Relaxed point defects in Ag2CdSiSe3S (Cm)

Each is one defect in a periodic cell, named by the atoms that it adds and removes. Nearby atoms may have rearranged, and its site needn't be the most stable one. Unless it was free, the lattice is the bulk crystal's, which may come from another functional.

Fe in place of one Si atom (Ag12Cd6FeS6Se18Si5, charge +2), relaxed in HSE06:
48
Lattice="3.9692 8.1486 -5.9284 4.0808 8.1486 5.9443 8.05 -8.1486 0.016" pbc="T T T"
S 11.834 0.034 -4.364
S 7.805 4.119 -4.299
Si 10.108 0.01 -3.128
Cd 10.075 4.138 -3.067
Cd 6.021 8.131 -3.075
Si 6.101 4.048 -3.023
Se 10.112 -1.789 -1.726
Se 1.961 1.768 -1.677
Se 10.071 1.822 -1.732
Se 6.013 10.413 -1.683
Se 6.046 -2.27 -1.6
Se 6.084 2.27 -1.588
Se 14.027 5.836 -1.62
Se 6.05 5.878 -1.649
Se 9.994 6.405 -1.633
Se 10.011 9.892 -1.645
Ag 7.964 -6.131 0.017
Ag 3.922 -2.096 -0.002
Ag 8.192 -1.716 -0.018
Ag 8.198 1.716 0.042
Ag 3.942 2.094 -0.027
Ag 12.005 2.148 0.002
Ag 4.001 5.966 0.011
Ag 11.978 5.959 0.028
Ag 7.973 10.144 0.016
Ag 11.983 10.363 0.031
Ag 8.004 14.396 -0.025
Ag 7.995 6.127 0.068
Se 8.358 -3.965 1.457
Se 4.381 0.004 1.542
Se 8.359 3.979 1.491
Se 4.308 8.141 1.474
Se 12.337 8.156 1.486
Se 8.373 12.247 1.528
S 3.83 4.028 1.605
S 7.865 8.153 1.612
S 11.87 4.056 1.663
S 7.823 -0.025 1.755
Si 2.105 4.07 2.846
Si 6.131 8.133 2.846
Fe 6.111 -0.005 2.939
Cd 6.083 4.031 2.874
Si 10.147 4.094 2.915
Cd 6.089 12.176 2.885
Cd 10.144 -0.015 2.96
Cd 10.085 8.151 2.955
Se 6.066 6.318 4.229
Se 10.043 2.285 4.307

Fe in place of one Si atom (Ag12Cd6FeS6Se18Si5, atomic moments summing to 3.7 μB), relaxed in HSE06:
48
Lattice="3.9692 8.1486 -5.9284 4.0808 8.1486 5.9443 8.05 -8.1486 0.016" pbc="T T T"
S 11.826 0.015 -4.337
S 7.82 4.113 -4.273
Si 10.113 0.005 -3.082
Cd 6.03 8.137 -3.082
Si 6.093 4.089 -3.03
Cd 10.085 4.115 -2.982
Se 6.019 -2.289 -1.653
Se 10.087 -1.796 -1.699
Se 1.955 1.79 -1.701
Se 10.081 1.8 -1.693
Se 6.016 2.28 -1.652
Se 6.034 10.41 -1.679
Se 6.034 5.891 -1.647
Se 14.035 5.868 -1.64
Se 10.016 6.304 -1.572
Se 10.016 9.983 -1.563
Ag 7.989 -6.175 0.034
Ag 3.938 -2.145 -0.005
Ag 8.066 -1.878 -0.026
Ag 8.061 1.863 -0.027
Ag 12.053 2.141 0.012
Ag 3.928 2.152 -0.014
Ag 3.998 5.954 0.02
Ag 7.993 14.418 -0.031
Ag 11.986 5.968 0.068
Ag 8.017 6.157 0.088
Ag 8.001 10.134 0.074
Ag 12.002 10.37 0.054
Se 4.242 0.004 1.421
Se 8.357 -4.029 1.493
Se 8.343 4.006 1.518
Se 4.337 8.135 1.46
Se 12.377 8.163 1.486
Se 8.371 12.283 1.507
S 7.971 -0.003 1.577
S 3.834 4.051 1.627
S 7.862 8.15 1.621
S 11.877 4.043 1.652
Fe 6.137 -0.004 2.866
Cd 10.132 -0.014 2.88
Cd 6.082 4.019 2.947
Si 10.158 4.05 2.911
Si 2.113 4.074 2.882
Si 6.135 8.14 2.856
Cd 10.119 8.144 2.92
Cd 6.095 12.211 2.887
Se 6.058 6.339 4.232
Se 10.082 2.254 4.294

Fe in place of one Si atom (Ag12Cd6FeS6Se18Si5, charge -1, atomic moments summing to 4.5 μB), relaxed in HSE06:
48
Lattice="3.9692 8.1486 -5.9284 4.0808 8.1486 5.9443 8.05 -8.1486 0.016" pbc="T T T"
S 11.816 -0.002 -4.321
S 7.817 4.094 -4.262
Si 10.1 -0.009 -3.073
Cd 6.034 8.137 -3.076
Si 6.092 4.09 -3.028
Cd 10.082 4.097 -2.97
Se 10.06 -1.813 -1.699
Se 1.976 1.804 -1.703
Se 10.058 1.781 -1.687
Se 6.003 2.281 -1.655
Se 6.019 10.418 -1.674
Se 6.012 -2.291 -1.65
Se 6.029 5.885 -1.638
Se 14.053 5.872 -1.648
Se 10.041 6.278 -1.583
Se 10.028 10.005 -1.577
Ag 8.01 -6.205 0.022
Ag 3.944 -2.152 0.011
Ag 8.042 -1.904 -0.014
Ag 8.028 1.9 -0.018
Ag 3.939 2.148 0.011
Ag 12.031 2.163 0.003
Ag 3.973 5.982 0.004
Ag 8.002 10.124 0.045
Ag 12.007 10.368 0.037
Ag 8.01 14.402 -0.032
Ag 12.01 5.957 0.056
Ag 8.035 6.185 0.064
Se 4.234 0.001 1.435
Se 8.358 -4.063 1.498
Se 8.344 4.036 1.534
Se 4.35 8.153 1.465
Se 12.374 8.156 1.488
Se 8.372 12.277 1.512
S 7.978 -0.003 1.557
S 3.829 4.081 1.627
S 7.872 8.162 1.621
S 11.873 4.041 1.663
Fe 6.15 -0.006 2.87
Cd 10.119 -0.011 2.856
Si 10.151 4.05 2.915
Si 2.11 4.074 2.878
Cd 10.122 8.14 2.921
Si 6.148 8.154 2.859
Cd 6.097 12.212 2.876
Cd 6.075 4.03 2.954
Se 6.072 6.356 4.229
Se 10.096 2.25 4.294

Fe in place of one Si atom (Ag12Cd6FeS6Se18Si5, charge -2, atomic moments summing to 3.7 μB), relaxed in HSE06:
48
Lattice="3.9692 8.1486 -5.9284 4.0808 8.1486 5.9443 8.05 -8.1486 0.016" pbc="T T T"
S 11.811 -0.007 -4.319
S 7.826 4.096 -4.244
Si 10.101 -0.018 -3.067
Cd 6.058 8.143 -3.119
Si 6.094 4.1 -3.029
Cd 10.083 4.12 -2.902
Se 6.009 -2.297 -1.661
Se 10.072 -1.824 -1.696
Se 1.961 1.814 -1.702
Se 10.064 1.769 -1.687
Se 5.992 2.289 -1.663
Se 14.058 5.877 -1.652
Se 6.016 10.416 -1.677
Se 6.027 5.895 -1.643
Se 10.047 6.264 -1.546
Se 10.037 10.019 -1.541
Ag 7.992 -6.203 0.031
Ag 3.94 -2.161 0.008
Ag 8.035 -1.933 -0.026
Ag 8.02 1.929 -0.029
Ag 3.931 2.16 0.014
Ag 12.038 2.162 0
Ag 3.989 5.976 0.012
Ag 8.015 10.12 0.036
Ag 8.005 14.397 -0.029
Ag 12.006 5.94 0.06
Ag 8.048 6.197 0.063
Ag 12 10.381 0.051
Se 4.196 0.002 1.381
Se 8.349 -4.076 1.515
S 8.03 -0.003 1.484
Se 8.33 4.048 1.549
Se 12.383 8.149 1.49
Se 4.357 8.156 1.467
Se 8.368 12.279 1.517
S 3.831 4.089 1.638
S 7.868 8.172 1.631
S 11.876 4.029 1.67
Fe 6.169 -0.006 2.828
Cd 10.095 -0.015 2.809
Si 10.144 4.039 2.912
Si 2.109 4.075 2.88
Cd 10.125 8.142 2.914
Si 6.146 8.162 2.866
Cd 6.098 12.213 2.878
Cd 6.069 4.006 3.016
Se 6.063 6.366 4.227
Se 10.097 2.239 4.289

Fe in place of one Si atom (Ag12Cd6FeS6Se18Si5, charge -4, atomic moments summing to 3.7 μB), relaxed in HSE06:
48
Lattice="3.9692 8.1486 -5.9284 4.0808 8.1486 5.9443 8.05 -8.1486 0.016" pbc="T T T"
S 7.739 4.072 -4.257
S 4.309 8.08 -4.04
Si 10.447 -0.048 -3.143
Cd 10.079 4.056 -3.027
Si 6.061 4.134 -2.93
Cd 6.469 8.127 -2.628
Se 10.082 1.736 -1.766
Se 1.952 1.812 -1.799
Se 5.912 2.193 -1.792
Se 10.138 6.269 -1.765
Se 6.043 -2.239 -1.711
Se 10.018 -1.783 -1.721
Se 10.105 10.019 -1.705
Se 13.882 5.784 -1.533
Se 6.226 10.51 -1.47
Se 6.241 5.788 -1.374
Ag 7.933 1.963 -0.15
Ag 3.986 6.148 -0.074
Ag 7.956 14.659 -0.108
Ag 8.048 -6.57 -0.024
Ag 4.024 -2.2 -0.031
Ag 12.053 2.067 -0.047
Ag 3.99 2.29 0.008
Ag 7.929 -2.124 0.125
Ag 8.582 6.275 0.331
Ag 8.494 10.199 0.312
Ag 11.507 6.205 0.475
Ag 11.549 10.031 0.466
Se 13.286 8.091 0.954
S 7.175 8.219 1.149
Se 4.107 0.032 1.3
S 8.029 0.004 1.354
Se 8.405 -4.298 1.475
Se 11.882 0.024 1.64
Se 8.344 4.003 1.581
S 3.796 4.18 1.637
Se 8.366 12.461 1.572
S 11.805 4.003 1.67
Cd 10.072 8.121 2.1
Fe 6.127 0.012 2.62
Si 5.814 8.202 2.704
Si 2.1 4.055 2.927
Cd 14.083 4.106 2.864
Si 10.132 4.009 3.019
Cd 6.035 4.102 2.991
Cd 9.7 0 3.175
Se 6.037 6.459 4.164
Se 9.978 2.301 4.501

Fe in place of one Si atom (Ag12Cd6FeS6Se18Si5, charge -3, atomic moments summing to 3.2 μB), relaxed in HSE06:
48
Lattice="3.9692 8.1486 -5.9284 4.0808 8.1486 5.9443 8.05 -8.1486 0.016" pbc="T T T"
S 11.844 -0.006 -4.302
S 7.817 4.11 -4.24
Si 10.108 -0.015 -3.088
Cd 6.086 8.159 -3.062
Si 6.09 4.129 -3.008
Cd 10.085 4.134 -2.903
Se 6.002 -2.306 -1.663
Se 10.066 -1.826 -1.71
Se 1.959 1.816 -1.721
Se 10.056 1.775 -1.702
Se 5.992 2.304 -1.667
Se 6.025 10.409 -1.654
Se 6.031 5.933 -1.628
Se 14.034 5.891 -1.629
Se 10.038 6.289 -1.563
Se 10.049 10 -1.552
Ag 8.002 -6.222 0.029
Ag 3.951 -2.156 0.015
Ag 8.021 -1.96 -0.041
Ag 8.003 1.918 -0.03
Ag 3.932 2.204 -0.011
Ag 12.03 2.157 -0.01
Ag 3.979 5.966 0.001
Ag 8.028 10.114 0.043
Ag 8.001 14.422 -0.048
Ag 11.977 5.93 0.071
Ag 8.05 6.188 0.077
Ag 12.004 10.392 0.06
Se 4.187 0.031 1.358
Se 8.346 -4.086 1.512
S 8.062 -0.024 1.472
Se 8.336 4.028 1.543
Se 4.334 8.148 1.457
Se 12.398 8.149 1.465
Se 8.382 12.295 1.501
S 3.821 4.095 1.649
S 7.855 8.169 1.63
S 11.872 4.015 1.674
Fe 6.172 0 2.776
Si 6.13 8.153 2.848
Cd 10.098 -0.026 2.867
Si 10.142 4.013 2.934
Si 2.099 4.077 2.904
Cd 6.109 12.215 2.865
Cd 6.071 3.989 3.007
Cd 10.14 8.144 2.957
Se 6.069 6.354 4.216
Se 10.095 2.199 4.305
